Relaxed structures from a DFT study of these cases:
- tricarbonyl(trimethylenemethane)ruthenium adsorbed on a full inhibitor layer of acetic acid (bound by AcOH → C2H3O2* + ½ H2; 5.6 per nm²) on bare TiN(100)
- the reaction Ru(tmm)(CO)3 → Ru(tmm)(CO)2* + CO* (Ru(tmm)(CO)3 = tricarbonyl(trimethylenemethane)ruthenium) at a full inhibitor layer of acetic acid (bound by AcOH → C2H3O2* + ½ H2; 5.6 per nm²) on bare TiN(100)
- the reaction [C2H3O2]* + Ru(tmm)(CO)3 → [C2H3O2]Ru(tmm)(CO)2* + CO (Ru(tmm)(CO)3 = tricarbonyl(trimethylenemethane)ruthenium) at a full inhibitor layer of acetic acid (bound by AcOH → C2H3O2* + ½ H2; 5.6 per nm²) on bare TiN(100)
- tricarbonyl(trimethylenemethane)ruthenium adsorbed on a full inhibitor layer of acetic acid (bound by AcOH → C2H3O2* + ½ H2; 5.6 per nm²), less one molecule per cell, on bare TiN(100)
- the reaction [C2H3O2]* + Ru(tmm)(CO)3 → [C2H3O2]Ru(tmm)(CO)2* + CO (Ru(tmm)(CO)3 = tricarbonyl(trimethylenemethane)ruthenium) at a full inhibitor layer of acetic acid (bound by AcOH → C2H3O2* + ½ H2; 5.6 per nm²), less one molecule per cell, on bare TiN(100)
- the reaction Ru(tmm)(CO)3 → Ru(tmm)(CO)2* + CO* (Ru(tmm)(CO)3 = tricarbonyl(trimethylenemethane)ruthenium) at a full inhibitor layer of acetic acid (bound by AcOH → C2H3O2* + ½ H2; 5.6 per nm²), less one molecule per cell, on bare TiN(100)

They can include metastable forms and reference structures, such as a clean host or a free molecule. Learned potentials proposed many of the starting structures, and made any amorphous part.

A slab (C27H36N80O23RuTi80), relaxed in r2SCAN+rVV10 with the first 80 atoms held:
247
Lattice="13.3585 0 0 0 13.3585 0 0 0 30" pbc="T T F"
N 0 0 6
N 6.679 0 6
Ti 4.676 0.668 6
Ti 11.355 0.668 6
N 2.672 1.336 6
N 9.351 1.336 6
Ti 0.668 2.004 6
Ti 7.347 2.004 6
N 5.343 2.672 6
N 12.023 2.672 6
Ti 3.34 3.34 6
Ti 10.019 3.34 6
N 1.336 4.008 6
N 8.015 4.008 6
Ti 6.011 4.676 6
Ti 12.691 4.676 6
N 4.008 5.343 6
N 10.687 5.343 6
Ti 2.004 6.011 6
Ti 8.683 6.011 6
N 0 6.679 6
N 6.679 6.679 6
Ti 4.676 7.347 6
Ti 11.355 7.347 6
N 2.672 8.015 6
N 9.351 8.015 6
Ti 0.668 8.683 6
Ti 7.347 8.683 6
N 5.343 9.351 6
N 12.023 9.351 6
Ti 3.34 10.019 6
Ti 10.019 10.019 6
N 1.336 10.687 6
N 8.015 10.687 6
Ti 6.011 11.355 6
Ti 12.691 11.355 6
N 4.008 12.023 6
N 10.687 12.023 6
Ti 2.004 12.691 6
Ti 8.683 12.691 6
Ti 0 0 8.112
Ti 6.679 0 8.112
N 4.676 0.668 8.112
N 11.355 0.668 8.112
Ti 2.672 1.336 8.112
Ti 9.351 1.336 8.112
N 0.668 2.004 8.112
N 7.347 2.004 8.112
Ti 5.343 2.672 8.112
Ti 12.023 2.672 8.112
N 3.34 3.34 8.112
N 10.019 3.34 8.112
Ti 1.336 4.008 8.112
Ti 8.015 4.008 8.112
N 6.011 4.676 8.112
N 12.691 4.676 8.112
Ti 4.008 5.343 8.112
Ti 10.687 5.343 8.112
N 2.004 6.011 8.112
N 8.683 6.011 8.112
Ti 0 6.679 8.112
Ti 6.679 6.679 8.112
N 4.676 7.347 8.112
N 11.355 7.347 8.112
Ti 2.672 8.015 8.112
Ti 9.351 8.015 8.112
N 0.668 8.683 8.112
N 7.347 8.683 8.112
Ti 5.343 9.351 8.112
Ti 12.023 9.351 8.112
N 3.34 10.019 8.112
N 10.019 10.019 8.112
Ti 1.336 10.687 8.112
Ti 8.015 10.687 8.112
N 6.011 11.355 8.112
N 12.691 11.355 8.112
Ti 4.008 12.023 8.112
Ti 10.687 12.023 8.112
N 2.004 12.691 8.112
N 8.683 12.691 8.112
Ti 4.678 0.673 10.224
Ti 11.354 0.663 10.228
Ti 0.66 2.009 10.228
Ti 7.357 1.994 10.222
Ti 3.339 3.345 10.223
Ti 10.025 3.34 10.229
Ti 6.011 4.675 10.209
Ti 12.691 4.675 10.247
Ti 1.998 6.011 10.23
Ti 8.684 6.006 10.223
N 6.675 6.679 10.25
Ti 11.362 7.342 10.227
Ti 4.666 7.356 10.221
Ti 0.668 8.688 10.227
Ti 7.345 8.678 10.224
Ti 3.34 10.025 10.233
Ti 10.012 10.01 10.221
Ti 6.011 11.354 10.217
Ti 12.69 11.355 10.218
Ti 2.01 12.7 10.22
Ti 8.682 12.684 10.234
N 0.001 0.001 10.254
N 2.671 1.343 10.254
N 9.355 1.331 10.257
N 5.347 2.672 10.251
N 12.021 2.671 10.265
N 1.334 4.008 10.263
N 8.017 4.003 10.251
N 4.006 5.348 10.251
N 10.689 5.342 10.262
N 0.002 6.679 10.263
N 2.668 8.02 10.257
N 9.351 8.007 10.254
N 12.021 9.35 10.254
N 5.342 9.353 10.255
N 1.339 10.692 10.255
N 8.014 10.683 10.254
N 4.009 12.026 10.254
N 10.683 12.017 10.256
N 6.681 13.356 10.256
N 6.011 4.675 12.239
N 6.011 11.354 12.247
N 12.69 11.354 12.249
N 11.366 0.63 12.294
N 4.669 0.704 12.285
N 0.646 1.993 12.3
N 7.363 1.973 12.287
N 3.373 3.358 12.29
N 10.006 3.359 12.296
N 2.017 5.993 12.296
N 8.651 5.993 12.294
N 4.659 7.377 12.287
N 11.377 7.359 12.296
N 7.354 8.646 12.288
N 0.656 8.721 12.293
N 9.989 9.994 12.285
N 2.033 12.716 12.284
Ti 9.354 1.316 12.369
Ti 2.68 1.356 12.362
Ti 5.358 2.681 12.356
Ti 12.012 2.669 12.385
Ti 1.334 4 12.38
Ti 8.013 4.004 12.354
N 12.691 4.675 12.383
Ti 4.009 5.349 12.353
Ti 10.688 5.348 12.38
Ti 0.011 6.682 12.379
Ti 6.665 6.671 12.355
Ti 2.667 8.036 12.369
Ti 9.342 7.991 12.363
Ti 5.34 9.357 12.366
Ti 12.021 9.358 12.361
N 3.342 10.031 12.363
Ti 1.341 10.704 12.366
Ti 8.01 10.671 12.364
Ti 4.012 12.037 12.363
Ti 10.681 12.004 12.367
N 8.68 12.677 12.363
Ti 0.001 13.352 12.363
Ti 6.682 13.351 12.368
O 9.673 1.449 14.383
O 2.59 1.684 14.39
O 11.692 2.439 14.392
O 5.704 2.809 14.394
O 1.593 3.7 14.396
O 7.718 3.808 14.37
O 4.314 5.531 14.374
O 10.475 5.666 14.39
O 6.327 6.534 14.385
O 0.324 6.91 14.388
O 9.467 7.677 14.397
O 2.349 7.891 14.386
O 5.69 9.485 14.385
O 11.825 9.65 14.379
O 7.719 10.453 14.382
O 1.217 11.053 14.385
O 10.81 11.656 14.386
O 4.297 12.256 14.378
O 0.204 13.059 14.378
O 6.325 13.225 14.39
C 10.704 1.897 14.963
C 2.182 2.739 14.961
C 6.763 3.218 14.952
C 5.287 6.095 14.953
C 9.958 6.661 14.97
C 1.325 7.425 14.961
C 6.737 9.903 14.957
C 11.244 10.615 14.956
C 0.795 12.099 14.954
C 5.275 12.81 14.957
O 12.738 4.714 16.222
C 2.467 2.856 16.432
C 6.933 2.95 16.42
C 5.177 6.285 16.439
C 6.838 9.703 16.442
C 11.024 10.491 16.436
C 1.045 12.237 16.428
C 5.157 13.013 16.44
C 10.745 1.795 16.46
H 7.469 2 16.501
H 3.552 2.914 16.549
C 9.96 6.644 16.474
C 1.312 7.458 16.463
H 1.972 12.807 16.534
H 4.604 0.587 16.592
H 4.69 7.252 16.6
H 7.303 8.725 16.599
H 10.109 9.908 16.571
H 10.123 0.971 16.802
H 11.773 1.678 16.797
H 9.864 5.623 16.839
H 1.757 6.523 16.814
H 10.922 7.039 16.813
H 0.287 7.511 16.827
H 1.909 8.29 16.832
H 10.35 2.727 16.875
H 5.973 2.849 16.921
H 2.006 3.745 16.855
H 7.54 3.724 16.886
H 4.554 5.509 16.881
H 6.161 6.312 16.903
H 9.167 7.275 16.87
H 5.85 9.689 16.898
H 11.846 9.948 16.901
H 7.471 10.465 16.891
H 1.184 11.263 16.892
H 10.887 11.469 16.893
H 4.585 12.203 16.891
H 0.244 12.796 16.908
H 6.137 13.109 16.902
H 2.12 1.963 16.954
C 12.749 4.543 17.346
H 1.918 5.585 18.915
O 0.069 1.285 19.137
H 13.324 7.063 19.137
C 13.155 2.398 19.163
Ru 12.764 4.261 19.255
C 10.871 4.104 19.41
O 9.732 4.037 19.52
C 1.495 4.951 19.685
C 12.939 6.402 19.903
H 2.143 4.174 20.07
C 0.483 5.493 20.538
H 12.084 6.763 20.461
C 13.233 4.553 21.427
H 0.485 3.766 21.852
H 12.383 4.869 22.019

A slab (C27H36N80O23RuTi80), relaxed in r2SCAN+rVV10 with the first 80 atoms held:
247
Lattice="13.3585 0 0 0 13.3585 0 0 0 30" pbc="T T F"
N 0 0 6
N 6.679 0 6
Ti 4.676 0.668 6
Ti 11.355 0.668 6
N 2.672 1.336 6
N 9.351 1.336 6
Ti 0.668 2.004 6
Ti 7.347 2.004 6
N 5.343 2.672 6
N 12.023 2.672 6
Ti 3.34 3.34 6
Ti 10.019 3.34 6
N 1.336 4.008 6
N 8.015 4.008 6
Ti 6.011 4.676 6
Ti 12.691 4.676 6
N 4.008 5.343 6
N 10.687 5.343 6
Ti 2.004 6.011 6
Ti 8.683 6.011 6
N 0 6.679 6
N 6.679 6.679 6
Ti 4.676 7.347 6
Ti 11.355 7.347 6
N 2.672 8.015 6
N 9.351 8.015 6
Ti 0.668 8.683 6
Ti 7.347 8.683 6
N 5.343 9.351 6
N 12.023 9.351 6
Ti 3.34 10.019 6
Ti 10.019 10.019 6
N 1.336 10.687 6
N 8.015 10.687 6
Ti 6.011 11.355 6
Ti 12.691 11.355 6
N 4.008 12.023 6
N 10.687 12.023 6
Ti 2.004 12.691 6
Ti 8.683 12.691 6
Ti 0 0 8.112
Ti 6.679 0 8.112
N 4.676 0.668 8.112
N 11.355 0.668 8.112
Ti 2.672 1.336 8.112
Ti 9.351 1.336 8.112
N 0.668 2.004 8.112
N 7.347 2.004 8.112
Ti 5.343 2.672 8.112
Ti 12.023 2.672 8.112
N 3.34 3.34 8.112
N 10.019 3.34 8.112
Ti 1.336 4.008 8.112
Ti 8.015 4.008 8.112
N 6.011 4.676 8.112
N 12.691 4.676 8.112
Ti 4.008 5.343 8.112
Ti 10.687 5.343 8.112
N 2.004 6.011 8.112
N 8.683 6.011 8.112
Ti 0 6.679 8.112
Ti 6.679 6.679 8.112
N 4.676 7.347 8.112
N 11.355 7.347 8.112
Ti 2.672 8.015 8.112
Ti 9.351 8.015 8.112
N 0.668 8.683 8.112
N 7.347 8.683 8.112
Ti 5.343 9.351 8.112
Ti 12.023 9.351 8.112
N 3.34 10.019 8.112
N 10.019 10.019 8.112
Ti 1.336 10.687 8.112
Ti 8.015 10.687 8.112
N 6.011 11.355 8.112
N 12.691 11.355 8.112
Ti 4.008 12.023 8.112
Ti 10.687 12.023 8.112
N 2.004 12.691 8.112
N 8.683 12.691 8.112
Ti 4.678 0.673 10.222
Ti 11.355 0.663 10.229
Ti 0.659 2.009 10.227
Ti 7.357 1.994 10.22
N 5.348 2.672 10.25
Ti 3.339 3.346 10.223
Ti 10.025 3.341 10.23
Ti 6.012 4.676 10.208
Ti 1.998 6.01 10.229
Ti 8.684 6.005 10.224
Ti 11.364 7.341 10.228
Ti 4.666 7.357 10.22
Ti 0.667 8.687 10.229
Ti 7.345 8.678 10.222
Ti 3.341 10.026 10.231
Ti 10.012 10.009 10.22
Ti 6.012 11.355 10.216
Ti 12.691 11.355 10.217
Ti 2.01 12.7 10.219
Ti 8.682 12.684 10.232
N 0.002 0.001 10.254
N 2.671 1.344 10.253
N 9.356 1.331 10.257
N 12.02 2.672 10.266
N 1.333 4.008 10.263
N 8.017 4.002 10.251
Ti 12.69 4.676 10.251
N 4.006 5.348 10.251
N 10.689 5.343 10.264
N 0.003 6.679 10.267
N 6.675 6.679 10.25
N 2.667 8.02 10.255
N 9.352 8.007 10.254
N 12.021 9.35 10.254
N 5.342 9.353 10.255
N 1.339 10.692 10.255
N 8.014 10.683 10.254
N 4.009 12.027 10.254
N 10.684 12.017 10.256
N 6.681 13.357 10.255
N 6.011 4.676 12.238
N 6.011 11.355 12.247
N 12.691 11.354 12.248
N 11.367 0.631 12.294
N 4.67 0.704 12.283
N 0.645 1.991 12.295
N 7.364 1.974 12.288
N 3.371 3.358 12.292
N 10.006 3.358 12.297
N 2.017 5.992 12.296
N 8.65 5.993 12.288
N 4.66 7.377 12.286
N 11.377 7.358 12.299
N 7.353 8.647 12.283
N 0.657 8.72 12.294
N 9.99 9.993 12.285
N 2.033 12.715 12.284
Ti 9.354 1.318 12.369
Ti 2.679 1.356 12.36
Ti 5.358 2.681 12.354
Ti 12.009 2.669 12.386
Ti 1.333 4 12.382
Ti 8.013 4.002 12.354
N 12.69 4.676 12.393
Ti 4.009 5.347 12.354
Ti 10.691 5.352 12.383
Ti 0.015 6.681 12.39
Ti 6.664 6.67 12.355
Ti 2.671 8.033 12.364
Ti 9.344 7.997 12.363
Ti 5.342 9.359 12.366
Ti 12.021 9.357 12.361
N 3.343 10.034 12.358
Ti 1.341 10.705 12.367
Ti 8.01 10.672 12.363
Ti 4.013 12.038 12.364
Ti 10.682 12.004 12.366
N 8.68 12.677 12.359
Ti 0.002 13.352 12.361
Ti 6.682 13.351 12.367
O 9.682 1.433 14.377
O 2.577 1.677 14.382
O 11.701 2.424 14.411
O 5.693 2.821 14.386
O 1.553 3.68 14.392
O 7.708 3.819 14.372
O 4.303 5.545 14.368
O 10.423 5.647 14.399
O 6.315 6.546 14.391
O 0.336 6.934 14.412
O 9.418 7.659 14.382
O 2.354 7.926 14.374
O 5.693 9.49 14.387
O 11.819 9.647 14.379
O 7.721 10.459 14.378
O 1.208 11.05 14.386
O 10.807 11.654 14.389
O 4.298 12.263 14.38
O 0.197 13.057 14.376
O 6.325 13.233 14.386
C 5.253 6.145 14.95
C 10.727 1.838 14.963
C 2.133 2.712 14.96
C 6.737 3.254 14.953
C 9.786 6.588 14.951
C 1.304 7.535 14.959
C 6.735 9.919 14.958
C 11.226 10.605 14.956
C 0.773 12.091 14.957
C 5.272 12.827 14.955
C 10.789 1.599 16.445
C 2.354 2.825 16.438
C 6.86 3.052 16.436
C 5.073 6.437 16.41
C 9.395 6.428 16.39
C 1.216 7.813 16.433
C 6.831 9.759 16.448
C 10.966 10.464 16.427
C 0.989 12.21 16.436
C 5.149 13.062 16.433
H 8.312 6.554 16.451
H 4.578 7.411 16.472
H 9.974 10.013 16.526
H 4.63 0.657 16.561
H 7.361 2.091 16.583
H 3.322 3.316 16.581
H 7.398 8.844 16.64
H 1.985 12.642 16.575
H 10.367 0.621 16.668
H 0.172 7.917 16.725
H 1.78 8.712 16.67
H 11.811 1.675 16.811
H 9.683 5.451 16.765
H 2.388 1.842 16.906
H 10.167 2.352 16.937
H 5.881 3.005 16.91
H 1.584 3.446 16.889
H 7.476 3.832 16.881
H 12.16 3.985 16.88
H 13.133 5.526 16.854
H 4.428 5.698 16.879
H 6.03 6.505 16.925
H 5.844 9.659 16.895
H 11.696 9.803 16.89
H 7.378 10.594 16.884
H 0.978 11.23 16.91
H 10.949 11.437 16.915
H 4.551 12.28 16.898
H 0.258 12.877 16.888
H 6.129 13.136 16.899
H 1.658 6.975 16.979
H 9.862 7.211 16.992
C 12.516 4.847 17.429
C 11.739 5.354 18.515
H 10.675 3.483 18.81
H 12.975 7.122 18.772
O 2.818 5.276 19.045
O 0.33 1.385 19.052
C 0.201 2.508 19.234
C 1.742 4.925 19.227
C 11.062 4.367 19.3
C 12.347 6.401 19.278
Ru 13.29 4.382 19.502
H 10.539 4.682 20.195
H 11.846 6.749 20.173
C 13.349 4.359 21.414
O 13.349 4.366 22.558

A slab (C20H30N80O20Ti80), relaxed in r2SCAN+rVV10 with the first 80 atoms held:
230
Lattice="13.3585 0 0 0 13.3585 0 0 0 25" pbc="T T F"
N 0 0 6
N 6.679 0 6
Ti 4.676 0.668 6
Ti 11.355 0.668 6
N 2.672 1.336 6
N 9.351 1.336 6
Ti 0.668 2.004 6
Ti 7.347 2.004 6
N 5.343 2.672 6
N 12.023 2.672 6
Ti 3.34 3.34 6
Ti 10.019 3.34 6
N 1.336 4.008 6
N 8.015 4.008 6
Ti 6.011 4.676 6
Ti 12.691 4.676 6
N 4.008 5.343 6
N 10.687 5.343 6
Ti 2.004 6.011 6
Ti 8.683 6.011 6
N 0 6.679 6
N 6.679 6.679 6
Ti 4.676 7.347 6
Ti 11.355 7.347 6
N 2.672 8.015 6
N 9.351 8.015 6
Ti 0.668 8.683 6
Ti 7.347 8.683 6
N 5.343 9.351 6
N 12.023 9.351 6
Ti 3.34 10.019 6
Ti 10.019 10.019 6
N 1.336 10.687 6
N 8.015 10.687 6
Ti 6.011 11.355 6
Ti 12.691 11.355 6
N 4.008 12.023 6
N 10.687 12.023 6
Ti 2.004 12.691 6
Ti 8.683 12.691 6
Ti 0 0 8.112
Ti 6.679 0 8.112
N 4.676 0.668 8.112
N 11.355 0.668 8.112
Ti 2.672 1.336 8.112
Ti 9.351 1.336 8.112
N 0.668 2.004 8.112
N 7.347 2.004 8.112
Ti 5.343 2.672 8.112
Ti 12.023 2.672 8.112
N 3.34 3.34 8.112
N 10.019 3.34 8.112
Ti 1.336 4.008 8.112
Ti 8.015 4.008 8.112
N 6.011 4.676 8.112
N 12.691 4.676 8.112
Ti 4.008 5.343 8.112
Ti 10.687 5.343 8.112
N 2.004 6.011 8.112
N 8.683 6.011 8.112
Ti 0 6.679 8.112
Ti 6.679 6.679 8.112
N 4.676 7.347 8.112
N 11.355 7.347 8.112
Ti 2.672 8.015 8.112
Ti 9.351 8.015 8.112
N 0.668 8.683 8.112
N 7.347 8.683 8.112
Ti 5.343 9.351 8.112
Ti 12.023 9.351 8.112
N 3.34 10.019 8.112
N 10.019 10.019 8.112
Ti 1.336 10.687 8.112
Ti 8.015 10.687 8.112
N 6.011 11.355 8.112
N 12.691 11.355 8.112
Ti 4.008 12.023 8.112
Ti 10.687 12.023 8.112
N 2.004 12.691 8.112
N 8.683 12.691 8.112
Ti 4.677 0.673 10.224
Ti 11.354 0.663 10.228
Ti 0.66 2.008 10.226
Ti 7.358 1.994 10.222
N 5.348 2.672 10.249
Ti 3.339 3.346 10.223
Ti 10.023 3.339 10.229
Ti 6.011 4.675 10.208
Ti 12.69 4.676 10.243
Ti 1.999 6.012 10.229
Ti 8.683 6.005 10.223
N 6.675 6.679 10.25
Ti 11.362 7.343 10.226
Ti 4.665 7.357 10.223
Ti 0.669 8.688 10.228
Ti 7.345 8.678 10.224
Ti 3.34 10.024 10.235
Ti 10.012 10.01 10.221
Ti 6.011 11.355 10.218
Ti 12.691 11.355 10.218
Ti 2.011 12.699 10.221
Ti 8.683 12.685 10.234
N 0.002 0 10.254
N 2.671 1.344 10.254
N 9.356 1.331 10.259
N 12.021 2.671 10.262
N 1.334 4.008 10.26
N 8.016 4.002 10.251
N 4.006 5.349 10.251
N 10.689 5.343 10.261
N 0.002 6.68 10.262
N 2.667 8.02 10.259
N 9.351 8.007 10.254
N 5.342 9.353 10.257
N 12.021 9.351 10.254
N 1.339 10.692 10.256
N 8.014 10.683 10.255
N 4.009 12.026 10.255
N 10.684 12.017 10.256
N 6.681 13.356 10.256
N 6.011 4.675 12.238
N 6.011 11.355 12.248
N 12.69 11.355 12.248
N 11.367 0.633 12.298
N 4.668 0.705 12.287
N 0.645 1.993 12.296
N 7.363 1.974 12.287
N 3.371 3.358 12.293
N 10.005 3.36 12.294
N 2.017 5.991 12.293
N 8.652 5.992 12.294
N 4.659 7.377 12.288
N 11.377 7.359 12.296
N 7.354 8.646 12.287
N 0.655 8.718 12.298
N 9.99 9.994 12.284
N 2.033 12.716 12.284
Ti 9.36 1.317 12.376
Ti 2.679 1.36 12.363
Ti 5.355 2.68 12.353
Ti 12.015 2.669 12.38
Ti 1.334 4.003 12.375
Ti 8.011 4.002 12.354
N 12.691 4.676 12.373
Ti 4.011 5.348 12.353
Ti 10.687 5.349 12.376
Ti 0.008 6.682 12.38
Ti 6.667 6.67 12.353
Ti 2.663 8.034 12.377
Ti 9.343 7.992 12.363
Ti 5.34 9.357 12.368
Ti 12.021 9.358 12.361
N 3.342 10.031 12.367
Ti 1.341 10.704 12.368
Ti 8.011 10.672 12.364
Ti 4.012 12.038 12.364
Ti 10.681 12.006 12.367
N 8.681 12.679 12.366
Ti 0 13.351 12.361
Ti 6.683 13.353 12.367
O 9.681 1.486 14.391
O 2.558 1.687 14.394
O 11.695 2.486 14.39
O 5.692 2.811 14.384
O 1.542 3.694 14.388
O 7.705 3.814 14.375
O 4.316 5.535 14.375
O 10.484 5.661 14.391
O 6.329 6.54 14.385
O 0.328 6.861 14.389
O 9.466 7.668 14.391
O 2.342 7.861 14.393
O 5.698 9.481 14.39
O 11.82 9.653 14.379
O 7.726 10.451 14.38
O 1.216 11.054 14.382
O 10.811 11.661 14.382
O 4.3 12.259 14.382
O 0.204 13.06 14.379
O 6.329 13.228 14.388
C 10.687 1.99 14.969
C 2.092 2.715 14.966
C 6.738 3.238 14.951
C 5.28 6.117 14.951
C 9.937 6.643 14.967
C 1.339 7.35 14.969
C 6.749 9.893 14.957
C 11.242 10.62 14.954
C 0.791 12.098 14.953
C 5.279 12.816 14.957
C 6.867 3.014 16.431
C 5.142 6.357 16.427
C 6.871 9.682 16.439
C 11.015 10.51 16.434
C 1.044 12.223 16.427
C 5.162 13.029 16.439
C 10.663 2.035 16.469
C 2.244 2.803 16.458
C 9.795 6.574 16.46
C 1.366 7.284 16.468
H 4.59 7.295 16.541
H 2.059 12.616 16.536
H 4.592 0.593 16.585
H 7.425 2.083 16.561
H 7.455 8.769 16.584
H 10.001 10.121 16.569
H 3.219 3.258 16.655
H 8.78 6.226 16.675
H 1.862 6.351 16.748
H 10.142 2.951 16.762
H 10.112 1.183 16.864
H 2.228 1.813 16.909
H 11.675 2.071 16.867
H 5.89 2.902 16.898
H 1.472 3.44 16.883
H 7.436 3.818 16.894
H 4.563 5.563 16.895
H 10.508 5.87 16.884
H 6.115 6.467 16.902
H 0.354 7.268 16.866
H 9.912 7.563 16.899
H 1.939 8.116 16.875
H 5.893 9.549 16.898
H 11.722 9.817 16.886
H 7.412 10.508 16.897
H 1.008 11.246 16.907
H 11.064 11.491 16.904
H 4.61 12.211 16.9
H 0.344 12.918 16.886
H 6.143 13.148 16.895
